Relaxed structures from a DFT study of these cases:
- the sublimation Al2(OSiMe3)2H4(s) → Al2(OSiMe3)2H4(g); molecular crystal, 2 formula units per primitive cell
- the sublimation 1/2 Al2(OSiMe3)2H4(s) → AlC3H11OSi(g); molecular crystal, 2 formula units per primitive cell
- solid Al2(OSiMe3)2H4; molecular crystal, 2 formula units per primitive cell
- gaseous Al2(OSiMe3)2H4; 2 formula units per primitive cell
- gaseous AlC3H11OSi, the monomer of Al2(OSiMe3)2H4; 2 formula units per primitive cell

They can include metastable forms, forms that only their symmetry keeps from distorting, and reference structures, such as a clean host or a free molecule. Many lattices were held, and may come from another functional.

The crystal (AlC3H11OSi), relaxed in rev-vdW-DF2 with the lattice free:
{"group": "C2/c", "cell": {"a": 19.274, "b": 7.618, "c": 9.736, "beta": 99.2}, "sites": [["Al", "8f", 0.0048, 0.3744, 0.1102], ["C", "8f", 0.1142, 0.23, 0.8065], ["C", "8f", 0.1514, 0.1613, 0.5192], ["C", "8f", 0.1976, 0.4903, 0.1682], ["H", "8f", 0.0336, 0.1808, 0.0935], ["H", "8f", 0.0586, 0.3936, 0.2925], ["H", "8f", 0.0702, 0.1359, 0.7885], ["H", "8f", 0.1033, 0.3258, 0.8848], ["H", "8f", 0.1116, 0.0562, 0.5067], ["H", "8f", 0.1559, 0.2127, 0.4152], ["H", "8f", 0.1615, 0.156, 0.8516], ["H", "8f", 0.1829, 0.3835, 0.2344], ["H", "8f", 0.2023, 0.1018, 0.5632], ["H", "8f", 0.2063, 0.4323, 0.0685], ["H", "8f", 0.2479, 0.4534, 0.7193], ["O", "8f", 0.0524, 0.431, 0.5629], ["Si", "8f", 0.1284, 0.3346, 0.64]]}

A free molecule (2 Al, 6 C, 22 H, 2 O and 2 Si atoms), relaxed in rev-vdW-DF2:
34
pbc="F F F"
H 3.12 0.814 3.77
H 1.86 -0.419 3.51
H 3.219 -0.281 2.371
H 0.788 3.027 3.807
H -0.4 1.732 3.543
H -0.325 3.12 2.424
H 3.351 2.161 0.402
H 3.255 3.303 1.763
H 2.066 3.391 0.438
H -3.12 -0.814 -3.77
H -1.86 0.419 -3.51
H -3.219 0.281 -2.371
H -0.788 -3.027 -3.807
H 0.4 -1.732 -3.543
H 0.325 -3.12 -2.424
H -3.351 -2.161 -0.402
H -3.255 -3.303 -1.763
H -2.066 -3.391 -0.438
H 1.898 0.292 -1.721
H 1.781 -1.865 0.018
H -1.898 -0.292 1.721
H -1.781 1.865 -0.018
O 0.661 0.637 0.834
O -0.661 -0.637 -0.834
C 2.524 0.297 3.001
C 0.282 2.429 3.032
C 2.654 2.7 1.063
C -2.524 -0.297 -3.001
C -0.282 -2.429 -3.032
C -2.654 -2.7 -1.063
Al 1.17 -0.503 -0.545
Al -1.17 0.503 0.545
Si 1.539 1.52 1.988
Si -1.539 -1.52 -1.988

A free molecule (2 Al, 6 C, 22 H, 2 O and 2 Si atoms), relaxed in rev-vdW-DF2:
34
pbc="F F F"
H 2.898 0.839 3.965
H 1.513 -0.268 3.788
H 2.929 -0.423 2.717
H 0.864 3.306 3.606
H -0.474 2.146 3.416
H -0.156 3.364 2.155
H 3.423 1.694 0.478
H 3.423 3.021 1.666
H 2.303 3.064 0.281
H -1.666 0.414 -3.618
H -3.058 0.38 -2.506
H -2.983 -0.759 -3.866
H -0.816 -3.136 -3.768
H 0.456 -1.911 -3.528
H 0.262 -3.242 -2.362
H -3.365 -1.935 -0.459
H -3.317 -3.162 -1.751
H -2.163 -3.247 -0.395
H 2.259 -1.061 -0.622
H 0.487 -2.309 1.11
H -2.282 1.011 0.681
H -0.515 2.267 -1.05
O 0.552 0.568 0.962
O -0.572 -0.611 -0.909
C 2.275 0.3 3.233
C 0.322 2.683 2.877
C 2.778 2.402 1.022
C -2.376 -0.249 -3.1
C -0.285 -2.538 -3.009
C -2.694 -2.559 -1.072
Al 0.871 -1.082 0.165
Al -0.895 1.036 -0.108
Si 1.491 1.496 2.029
Si -1.489 -1.499 -2.028

A free molecule (1 Al, 3 C, 11 H, 1 O and 1 Si atoms), relaxed in rev-vdW-DF2:
17
pbc="F F F"
H -0.666 2.807 -2.523
H -2.919 2.882 -0.867
H -0.285 -2.653 0.574
H -1.785 -1.729 0.835
H -1.236 -2.09 -0.82
H 1.289 -0.557 2.326
H -0.22 0.354 2.576
H 1.213 1.17 1.906
H 1.255 -0.629 -1.996
H 2.245 -1.178 -0.624
H 2.143 0.555 -1.009
O -0.909 0.986 -0.381
Al -1.518 2.273 -1.293
C -0.895 -1.819 0.192
C 0.642 0.228 1.902
C 1.565 -0.382 -0.968
Si 0.081 -0.218 0.169

A free molecule (1 Al, 3 C, 11 H, 1 O and 1 Si atoms), relaxed in rev-vdW-DF2:
17
pbc="F F F"
H -1.721 1.582 -3.083
H -2.702 3.054 -0.918
H 2.153 0.059 1.669
H 2.036 1.446 0.561
H 0.987 1.364 1.996
H 1.647 -1.893 -0.764
H 1.544 -0.483 -1.844
H 0.209 -1.659 -1.785
H -1.351 -0.709 2.107
H -0.208 -2.035 1.785
H -1.627 -1.811 0.736
O -0.875 0.974 -0.461
Al -1.799 1.902 -1.529
C 1.45 0.764 1.197
C 0.961 -1.134 -1.173
C -0.851 -1.278 1.308
Si 0.148 -0.144 0.198
